Relaxed structures from a DFT study of MoF5 adsorbed on Si-terminated tetragonal MoSi2(112) precovered with 16.9 Si per nm²

They can include metastable forms and reference structures, such as a clean host or a free molecule. Learned potentials proposed many of the starting structures, and made any amorphous part.

A slab (F5Mo25Si81), relaxed in rev-vdW-DF2 with the first 48 atoms held:
111
Lattice="12.8556 0 0 -3.222 9.6417 0 0 0 27.5" pbc="T T F"
Si 3.178 3.18 6
Si 9.606 3.18 6
Si -0.039 6.394 6
Si 6.389 6.394 6
Si 3.172 9.608 6
Si 9.6 9.608 6
Si 5.609 2.397 6.673
Si 12.036 2.397 6.673
Si 2.392 5.611 6.673
Si 8.82 5.611 6.673
Si -0.825 8.825 6.673
Si 5.603 8.825 6.673
Mo 1.581 1.583 7.321
Mo 8.009 1.583 7.321
Mo 4.793 4.797 7.321
Mo 11.22 4.797 7.321
Mo 1.576 8.011 7.321
Mo 8.004 8.011 7.321
Si 3.982 0.769 7.968
Si 10.41 0.769 7.968
Si 0.765 3.983 7.968
Si 7.193 3.983 7.968
Si 3.977 7.197 7.968
Si 10.404 7.197 7.968
Si 3.196 3.199 8.641
Si 9.624 3.199 8.641
Si -0.02 6.413 8.641
Si 6.407 6.413 8.641
Si 3.191 9.627 8.641
Si 9.619 9.627 8.641
Mo 5.597 2.385 9.289
Mo 12.024 2.385 9.289
Mo 2.38 5.599 9.289
Mo 8.808 5.599 9.289
Mo -0.836 8.813 9.289
Mo 5.591 8.813 9.289
Si 1.57 1.571 9.937
Si 7.997 1.571 9.937
Si 4.781 4.785 9.937
Si 11.209 4.785 9.937
Si 1.564 7.999 9.937
Si 7.992 7.999 9.937
Si 4 0.787 10.609
Si 10.428 0.787 10.609
Si 0.784 4.001 10.609
Si 7.212 4.001 10.609
Si 3.995 7.215 10.609
Si 10.423 7.215 10.609
Mo 3.179 3.198 11.274
Mo 9.606 3.187 11.274
Mo -0.014 6.374 11.275
Mo 6.397 6.43 11.314
Mo 3.164 9.604 11.276
Mo 9.626 9.636 11.282
Si 5.587 2.418 11.886
Si 12.026 2.419 11.891
Si 2.372 5.61 11.933
Si -0.797 8.783 11.881
Si 5.592 8.82 11.898
Si 8.828 5.577 11.992
Si 1.619 1.597 12.514
Si 8.004 8.077 12.476
Si 8 1.586 12.613
Si 4.779 4.823 12.63
Si 1.584 7.985 12.644
Si 11.171 4.804 12.73
Mo 10.406 0.854 13.175
Mo 7.122 3.993 13.214
Mo -2.377 7.267 13.191
Mo 4.04 0.772 13.252
Mo 0.836 3.92 13.328
Mo 4.039 7.263 13.35
Si 3.259 3.148 13.798
Si 9.472 3.186 13.838
Si 6.65 6.41 13.84
Si 0.069 6.461 13.839
Si 3.158 9.598 13.786
Si 9.471 9.594 13.828
Si -1.113 9.155 14.432
Si 5.439 9.327 14.528
Si 11.638 2.947 14.569
Si 2.939 5.318 14.569
Si 6.065 2.176 14.654
Si 8.656 7.353 14.992
Si 1.207 1.943 15.177
Si 11.041 0.008 15.585
Si 6.045 4.565 15.567
Si -1.722 6.433 15.573
Si 0.28 4.949 15.747
Si 2.947 7.98 15.682
Si 0.934 9.207 15.731
Si 3.592 1.856 15.841
Si 8.27 3.832 15.841
Si 5.162 6.751 15.801
Si -1.071 8.424 16.704
Si 7.108 2.002 16.805
Si 4.704 9.483 16.763
Si 11.652 3.456 16.924
Si 2.277 5.551 16.909
Si -0.336 1.245 16.952
Si 9.836 5.095 17.053
Si 6.6 8.062 17.21
Si 5.064 3.143 17.261
Si 8.878 7.309 17.407
F 2.381 4.125 17.706
Mo 3.746 7.308 17.989
F 1.618 6.539 18.168
Si -2.62 9.122 18.365
F 5.833 7.449 18.685
F 2.708 8.789 18.651
F 3.969 5.902 19.247

A slab (F5Mo25Si81, net moment 1.9 μB), relaxed in rev-vdW-DF2 with the first 48 atoms held:
111
Lattice="12.8556 0 0 -3.222 9.6417 0 0 0 27.5" pbc="T T F"
Si 3.178 3.18 6
Si 9.606 3.18 6
Si -0.039 6.394 6
Si 6.389 6.394 6
Si 3.172 9.608 6
Si 9.6 9.608 6
Si 5.609 2.397 6.673
Si 12.036 2.397 6.673
Si 2.392 5.611 6.673
Si 8.82 5.611 6.673
Si -0.825 8.825 6.673
Si 5.603 8.825 6.673
Mo 1.581 1.583 7.321
Mo 8.009 1.583 7.321
Mo 4.793 4.797 7.321
Mo 11.22 4.797 7.321
Mo 1.576 8.011 7.321
Mo 8.004 8.011 7.321
Si 3.982 0.769 7.968
Si 10.41 0.769 7.968
Si 0.765 3.983 7.968
Si 7.193 3.983 7.968
Si 3.977 7.197 7.968
Si 10.404 7.197 7.968
Si 3.196 3.199 8.641
Si 9.624 3.199 8.641
Si -0.02 6.413 8.641
Si 6.407 6.413 8.641
Si 3.191 9.627 8.641
Si 9.619 9.627 8.641
Mo 5.597 2.385 9.289
Mo 12.024 2.385 9.289
Mo 2.38 5.599 9.289
Mo 8.808 5.599 9.289
Mo -0.836 8.813 9.289
Mo 5.591 8.813 9.289
Si 1.57 1.571 9.937
Si 7.997 1.571 9.937
Si 4.781 4.785 9.937
Si 11.209 4.785 9.937
Si 1.564 7.999 9.937
Si 7.992 7.999 9.937
Si 4 0.787 10.609
Si 10.428 0.787 10.609
Si 0.784 4.001 10.609
Si 7.212 4.001 10.609
Si 3.995 7.215 10.609
Si 10.423 7.215 10.609
Mo 3.175 3.194 11.292
Mo 9.605 3.182 11.284
Mo -0.021 6.385 11.29
Mo 6.42 6.425 11.332
Mo 3.165 9.63 11.257
Mo 9.633 9.635 11.31
Si 5.576 2.419 11.888
Si 12.023 2.402 11.904
Si 2.365 5.592 11.911
Si -0.823 8.802 11.918
Si 5.603 8.81 11.921
Si 8.832 5.585 12.008
Si 1.61 7.995 12.387
Si 1.63 1.588 12.528
Si 8.028 8.091 12.505
Si 8.006 1.595 12.591
Si 4.776 4.839 12.629
Si 11.146 4.775 12.722
Mo 10.407 0.827 13.218
Mo 7.108 3.975 13.224
Mo -2.323 7.261 13.248
Mo 3.931 7.285 13.175
Mo 4.058 0.713 13.26
Mo 0.795 3.947 13.309
Si 3.215 9.639 13.741
Si 3.193 3.182 13.847
Si 9.418 3.142 13.883
Si 0.026 6.357 13.871
Si 6.752 6.401 13.873
Si 9.62 9.609 13.906
Si 2.898 5.412 14.534
Si 11.599 2.996 14.571
Si 5.387 9.3 14.612
Si 5.948 2.149 14.657
Si -0.783 8.995 14.669
Si 1.591 8.053 14.806
Si 8.714 7.362 15.008
Si 1.077 1.971 15.128
Si 5.956 4.619 15.48
Si 5.066 6.854 15.532
Si -1.808 6.298 15.629
Si 7.786 9.625 15.572
Si 3.411 1.64 15.671
Si 8.113 3.721 15.878
Si 0.41 4.892 15.903
Si 2.807 7.733 16.847
Si 4.42 9.502 16.849
Si 12.367 1.347 16.918
Si 6.784 2.048 16.923
Si 11.572 3.545 16.93
Si 2.593 5.315 16.868
Si -1.015 8.146 16.907
Si 4.617 3.27 16.993
Si 6.404 8.222 16.959
Si 9.669 5.012 17.06
Si 8.55 7.135 17.416
Si -2.932 9.035 17.991
F 1.916 8.3 18.211
F 1.057 6.021 19.116
Mo -0.004 7.583 19.089
F -2.772 9.228 19.596
F -1.538 6.741 19.773
F 0.188 9.271 19.865

A slab (F5Mo25Si81, net moment 0.6 μB), relaxed in rev-vdW-DF2 with the first 48 atoms held:
111
Lattice="12.8556 0 0 -3.222 9.6417 0 0 0 27.5" pbc="T T F"
Si 3.178 3.18 6
Si 9.606 3.18 6
Si -0.039 6.394 6
Si 6.389 6.394 6
Si 3.172 9.608 6
Si 9.6 9.608 6
Si 5.609 2.397 6.673
Si 12.036 2.397 6.673
Si 2.392 5.611 6.673
Si 8.82 5.611 6.673
Si -0.825 8.825 6.673
Si 5.603 8.825 6.673
Mo 1.581 1.583 7.321
Mo 8.009 1.583 7.321
Mo 4.793 4.797 7.321
Mo 11.22 4.797 7.321
Mo 1.576 8.011 7.321
Mo 8.004 8.011 7.321
Si 3.982 0.769 7.968
Si 10.41 0.769 7.968
Si 0.765 3.983 7.968
Si 7.193 3.983 7.968
Si 3.977 7.197 7.968
Si 10.404 7.197 7.968
Si 3.196 3.199 8.641
Si 9.624 3.199 8.641
Si -0.02 6.413 8.641
Si 6.407 6.413 8.641
Si 3.191 9.627 8.641
Si 9.619 9.627 8.641
Mo 5.597 2.385 9.289
Mo 12.024 2.385 9.289
Mo 2.38 5.599 9.289
Mo 8.808 5.599 9.289
Mo -0.836 8.813 9.289
Mo 5.591 8.813 9.289
Si 1.57 1.571 9.937
Si 7.997 1.571 9.937
Si 4.781 4.785 9.937
Si 11.209 4.785 9.937
Si 1.564 7.999 9.937
Si 7.992 7.999 9.937
Si 4 0.787 10.609
Si 10.428 0.787 10.609
Si 0.784 4.001 10.609
Si 7.212 4.001 10.609
Si 3.995 7.215 10.609
Si 10.423 7.215 10.609
Mo 3.18 3.187 11.289
Mo 9.599 3.18 11.287
Mo -0.012 6.387 11.302
Mo 6.418 6.424 11.289
Mo 3.164 9.628 11.27
Mo 9.619 9.634 11.279
Si 5.572 2.409 11.891
Si 12.023 2.411 11.899
Si 2.384 5.609 11.921
Si -0.815 8.786 11.927
Si 5.6 8.829 11.92
Si 8.83 5.585 11.999
Si 1.632 7.97 12.506
Si 8.017 8.087 12.475
Si 1.595 1.599 12.566
Si 7.99 1.601 12.601
Si 4.779 4.824 12.606
Si 11.155 4.78 12.726
Mo 10.401 0.854 13.224
Mo 7.104 3.985 13.221
Mo -2.365 7.242 13.199
Mo 4.033 7.248 13.151
Mo 4.049 0.731 13.293
Mo 0.807 3.962 13.283
Si 3.206 3.174 13.848
Si 6.69 6.414 13.79
Si 3.178 9.55 13.775
Si 9.518 9.584 13.834
Si 9.438 3.19 13.875
Si 0.027 6.371 13.89
Si 11.631 2.935 14.538
Si 5.957 2.152 14.621
Si 2.911 5.413 14.554
Si -1.142 9.362 14.57
Si 5.374 9.434 14.668
Si 8.691 7.368 14.978
Si 1.182 8.269 14.99
Si 1.206 2.554 15.463
Si 5.989 4.659 15.489
Si 11.068 0.067 15.584
Si -1.799 6.475 15.631
Si 5.181 6.949 15.581
Si 3.44 1.653 15.747
Si 8.165 3.808 15.878
Si 0.513 4.881 16.002
Si 3.038 7.654 16.427
Si -0.715 8.347 16.642
Si -0.371 1.376 16.917
Si 6.819 2.106 16.88
Si 11.595 3.555 16.916
Si 4.427 9.551 16.935
Si 4.676 3.304 17.001
Si 9.759 5.079 17.049
Si 2.634 5.334 16.963
Si 6.494 8.344 17.004
Si 8.688 7.22 17.411
Si -2.747 9.085 18.031
F 1.485 8.807 18.56
F 2.589 1.12 19.044
Mo -0.341 8.909 19.082
F -0.997 7.175 19.411
F -2.716 9.226 19.711
F 0.347 8.905 20.861

A slab (F5Mo25Si81, net moment 1.5 μB), relaxed in rev-vdW-DF2 with the first 48 atoms held:
111
Lattice="12.8556 0 0 -3.222 9.6417 0 0 0 27.5" pbc="T T F"
Si 3.178 3.18 6
Si 9.606 3.18 6
Si -0.039 6.394 6
Si 6.389 6.394 6
Si 3.172 9.608 6
Si 9.6 9.608 6
Si 5.609 2.397 6.673
Si 12.036 2.397 6.673
Si 2.392 5.611 6.673
Si 8.82 5.611 6.673
Si -0.825 8.825 6.673
Si 5.603 8.825 6.673
Mo 1.581 1.583 7.321
Mo 8.009 1.583 7.321
Mo 4.793 4.797 7.321
Mo 11.22 4.797 7.321
Mo 1.576 8.011 7.321
Mo 8.004 8.011 7.321
Si 3.982 0.769 7.968
Si 10.41 0.769 7.968
Si 0.765 3.983 7.968
Si 7.193 3.983 7.968
Si 3.977 7.197 7.968
Si 10.404 7.197 7.968
Si 3.196 3.199 8.641
Si 9.624 3.199 8.641
Si -0.02 6.413 8.641
Si 6.407 6.413 8.641
Si 3.191 9.627 8.641
Si 9.619 9.627 8.641
Mo 5.597 2.385 9.289
Mo 12.024 2.385 9.289
Mo 2.38 5.599 9.289
Mo 8.808 5.599 9.289
Mo -0.836 8.813 9.289
Mo 5.591 8.813 9.289
Si 1.57 1.571 9.937
Si 7.997 1.571 9.937
Si 4.781 4.785 9.937
Si 11.209 4.785 9.937
Si 1.564 7.999 9.937
Si 7.992 7.999 9.937
Si 4 0.787 10.609
Si 10.428 0.787 10.609
Si 0.784 4.001 10.609
Si 7.212 4.001 10.609
Si 3.995 7.215 10.609
Si 10.423 7.215 10.609
Mo 3.187 3.186 11.305
Mo 9.603 3.18 11.28
Mo -0.002 6.391 11.306
Mo 6.404 6.425 11.309
Mo 3.167 9.617 11.277
Mo 9.615 9.632 11.256
Si 5.576 2.408 11.881
Si 12.026 2.417 11.896
Si 2.376 5.602 11.926
Si -0.811 8.787 11.903
Si 5.597 8.82 11.911
Si 8.845 5.58 11.983
Si 1.625 7.969 12.537
Si 8.018 8.072 12.478
Si 1.577 1.598 12.574
Si 8.004 1.596 12.595
Si 4.798 4.817 12.616
Si 11.169 4.781 12.742
Mo 10.397 0.854 13.208
Mo 7.127 3.987 13.199
Mo -2.358 7.245 13.174
Mo 4.031 7.254 13.24
Mo 4.054 0.742 13.307
Mo 0.815 3.959 13.288
Si 6.737 6.406 13.819
Si 3.152 9.492 13.79
Si 9.468 9.574 13.796
Si 3.223 3.113 13.872
Si 9.483 3.209 13.857
Si 0.025 6.417 13.893
Si -1.223 9.349 14.442
Si 6.132 2.062 14.502
Si 2.93 5.334 14.52
Si 11.657 2.896 14.559
Si 5.473 9.341 14.631
Si 8.744 7.335 14.975
Si 1.003 8.436 15.113
Si 1.236 2.623 15.528
Si 6.003 4.547 15.492
Si 11.113 0.078 15.594
Si -1.721 6.578 15.665
Si 5.316 6.8 15.669
Si 3.391 1.532 15.833
Si 8.245 3.901 15.84
Si 0.389 4.938 15.938
Si 3.106 7.699 15.929
Si -0.889 8.688 16.657
Si 7.113 1.994 16.751
Si 2.45 5.59 16.832
Si 5.011 2.88 16.917
Si 11.586 3.499 16.926
Si 4.54 9.416 16.86
Si -0.282 1.33 16.968
Si 6.608 8.268 17.022
Si 9.819 5.157 17.052
Si 8.881 7.378 17.418
Si -2.553 9.185 18.342
F 4.573 3.405 18.454
F 4.67 5.963 18.933
F 2.022 3.446 18.981
Mo 3.114 4.954 19.257
F 1.966 6.191 20.02
F 3.719 4.319 20.957

A slab (F5Mo25Si81, net moment 1.2 μB), relaxed in rev-vdW-DF2 with the first 48 atoms held:
111
Lattice="12.8556 0 0 -3.222 9.6417 0 0 0 27.5" pbc="T T F"
Si 3.178 3.18 6
Si 9.606 3.18 6
Si -0.039 6.394 6
Si 6.389 6.394 6
Si 3.172 9.608 6
Si 9.6 9.608 6
Si 5.609 2.397 6.673
Si 12.036 2.397 6.673
Si 2.392 5.611 6.673
Si 8.82 5.611 6.673
Si -0.825 8.825 6.673
Si 5.603 8.825 6.673
Mo 1.581 1.583 7.321
Mo 8.009 1.583 7.321
Mo 4.793 4.797 7.321
Mo 11.22 4.797 7.321
Mo 1.576 8.011 7.321
Mo 8.004 8.011 7.321
Si 3.982 0.769 7.968
Si 10.41 0.769 7.968
Si 0.765 3.983 7.968
Si 7.193 3.983 7.968
Si 3.977 7.197 7.968
Si 10.404 7.197 7.968
Si 3.196 3.199 8.641
Si 9.624 3.199 8.641
Si -0.02 6.413 8.641
Si 6.407 6.413 8.641
Si 3.191 9.627 8.641
Si 9.619 9.627 8.641
Mo 5.597 2.385 9.289
Mo 12.024 2.385 9.289
Mo 2.38 5.599 9.289
Mo 8.808 5.599 9.289
Mo -0.836 8.813 9.289
Mo 5.591 8.813 9.289
Si 1.57 1.571 9.937
Si 7.997 1.571 9.937
Si 4.781 4.785 9.937
Si 11.209 4.785 9.937
Si 1.564 7.999 9.937
Si 7.992 7.999 9.937
Si 4 0.787 10.609
Si 10.428 0.787 10.609
Si 0.784 4.001 10.609
Si 7.212 4.001 10.609
Si 3.995 7.215 10.609
Si 10.423 7.215 10.609
Mo 3.185 3.185 11.286
Mo 9.606 3.178 11.284
Mo -0.003 6.384 11.299
Mo 6.405 6.426 11.304
Mo 3.171 9.632 11.302
Mo 9.612 9.63 11.258
Si 5.575 2.417 11.895
Si 12.023 2.41 11.891
Si 2.385 5.609 11.918
Si -0.808 8.774 11.892
Si 5.593 8.825 11.931
Si 8.838 5.583 11.988
Si 1.583 1.586 12.55
Si 1.635 7.972 12.531
Si 8.021 8.081 12.486
Si 8.001 1.608 12.603
Si 4.789 4.833 12.633
Si 11.173 4.784 12.728
Mo 10.41 0.843 13.237
Mo 7.122 3.997 13.208
Mo -2.36 7.244 13.181
Mo 4.019 7.266 13.231
Mo 4.039 0.717 13.261
Mo 0.828 3.951 13.259
Si 3.221 3.104 13.831
Si 9.477 3.188 13.85
Si 6.735 6.428 13.805
Si 9.474 9.586 13.814
Si 0.053 6.361 13.88
Si 3.16 9.593 13.852
Si -1.196 9.321 14.418
Si 2.904 5.331 14.52
Si 5.808 2.253 14.575
Si 11.667 2.91 14.55
Si 5.41 9.386 14.68
Si 8.762 7.364 14.995
Si 1.074 8.328 15.06
Si 1.243 2.528 15.437
Si 6.067 4.689 15.474
Si -1.679 6.553 15.636
Si 11.09 0.066 15.659
Si 5.395 6.997 15.712
Si 3.423 1.467 15.775
Si 8.23 3.817 15.813
Si 0.577 4.86 15.981
Si 3.09 7.491 16.02
Si -0.8 8.66 16.623
Si 4.767 3.177 16.802
Si 4.184 9.606 16.795
Si -1.138 3.451 16.924
Si 9.916 5.029 16.948
Si 2.719 5.266 16.927
Si -0.203 1.257 16.953
Si 6.937 2.276 17.149
Si 7 8.044 17.129
Si 9.169 7.229 17.452
Si -2.409 9.137 18.338
F 7.528 2.67 18.623
F 6.463 8.465 18.686
F 4.431 6.881 18.963
Mo 4.248 8.75 19.049
F 2.423 8.862 19.474
F 8.237 0.414 20.114

A slab (Mo24Si81), relaxed in rev-vdW-DF2 with the first 48 atoms held:
105
Lattice="12.8556 0 0 -3.222 9.6417 0 0 0 27.5" pbc="T T F"
Si 3.178 3.18 6
Si 9.606 3.18 6
Si -0.039 6.394 6
Si 6.389 6.394 6
Si 3.172 9.608 6
Si 9.6 9.608 6
Si 5.609 2.397 6.673
Si 12.036 2.397 6.673
Si 2.392 5.611 6.673
Si 8.82 5.611 6.673
Si -0.825 8.825 6.673
Si 5.603 8.825 6.673
Mo 1.581 1.583 7.321
Mo 8.009 1.583 7.321
Mo 4.793 4.797 7.321
Mo 11.22 4.797 7.321
Mo 1.576 8.011 7.321
Mo 8.004 8.011 7.321
Si 3.982 0.769 7.968
Si 10.41 0.769 7.968
Si 0.765 3.983 7.968
Si 7.193 3.983 7.968
Si 3.977 7.197 7.968
Si 10.404 7.197 7.968
Si 3.196 3.199 8.641
Si 9.624 3.199 8.641
Si -0.02 6.413 8.641
Si 6.407 6.413 8.641
Si 3.191 9.627 8.641
Si 9.619 9.627 8.641
Mo 5.597 2.385 9.289
Mo 12.024 2.385 9.289
Mo 2.38 5.599 9.289
Mo 8.808 5.599 9.289
Mo -0.836 8.813 9.289
Mo 5.591 8.813 9.289
Si 1.57 1.571 9.937
Si 7.997 1.571 9.937
Si 4.781 4.785 9.937
Si 11.209 4.785 9.937
Si 1.564 7.999 9.937
Si 7.992 7.999 9.937
Si 4 0.787 10.609
Si 10.428 0.787 10.609
Si 0.784 4.001 10.609
Si 7.212 4.001 10.609
Si 3.995 7.215 10.609
Si 10.423 7.215 10.609
Mo 3.185 3.184 11.291
Mo 9.602 3.179 11.284
Mo -0.007 6.39 11.303
Mo 6.409 6.423 11.295
Mo 3.163 9.624 11.271
Mo 9.618 9.633 11.263
Si 5.578 2.409 11.888
Si 12.024 2.415 11.896
Si 2.38 5.607 11.923
Si -0.808 8.784 11.908
Si 5.593 8.823 11.922
Si 8.84 5.579 11.991
Si 1.631 7.972 12.533
Si 8.019 8.081 12.472
Si 1.589 1.596 12.563
Si 7.992 1.598 12.606
Si 4.785 4.824 12.622
Si 11.164 4.781 12.738
Mo 10.405 0.855 13.216
Mo 7.117 3.981 13.211
Mo -2.359 7.247 13.186
Mo 4.014 7.25 13.195
Mo 4.058 0.736 13.307
Mo 0.817 3.959 13.278
Si 6.723 6.406 13.786
Si 3.182 9.549 13.783
Si 9.485 9.571 13.81
Si 3.216 3.145 13.852
Si 9.457 3.196 13.873
Si 0.035 6.385 13.897
Si 11.65 2.913 14.547
Si 2.896 5.371 14.543
Si -1.185 9.355 14.462
Si 5.963 2.158 14.623
Si 5.409 9.449 14.65
Si 8.728 7.344 14.977
Si 1.085 8.353 15.079
Si 1.218 2.541 15.449
Si 6.033 4.642 15.488
Si 11.1 0.08 15.593
Si 5.321 6.937 15.611
Si -1.712 6.548 15.665
Si 3.439 1.583 15.787
Si 8.217 3.84 15.884
Si 0.508 4.9 15.986
Si 3.113 7.606 16.153
Si -0.861 8.62 16.652
Si -0.282 1.323 16.947
Si 6.884 2.1 16.862
Si 11.623 3.513 16.916
Si 2.642 5.357 16.948
Si 4.463 9.523 16.876
Si 4.715 3.277 16.963
Si 9.814 5.137 17.048
Si 6.571 8.355 17.046
Si 8.843 7.359 17.413
Si -2.556 9.148 18.276
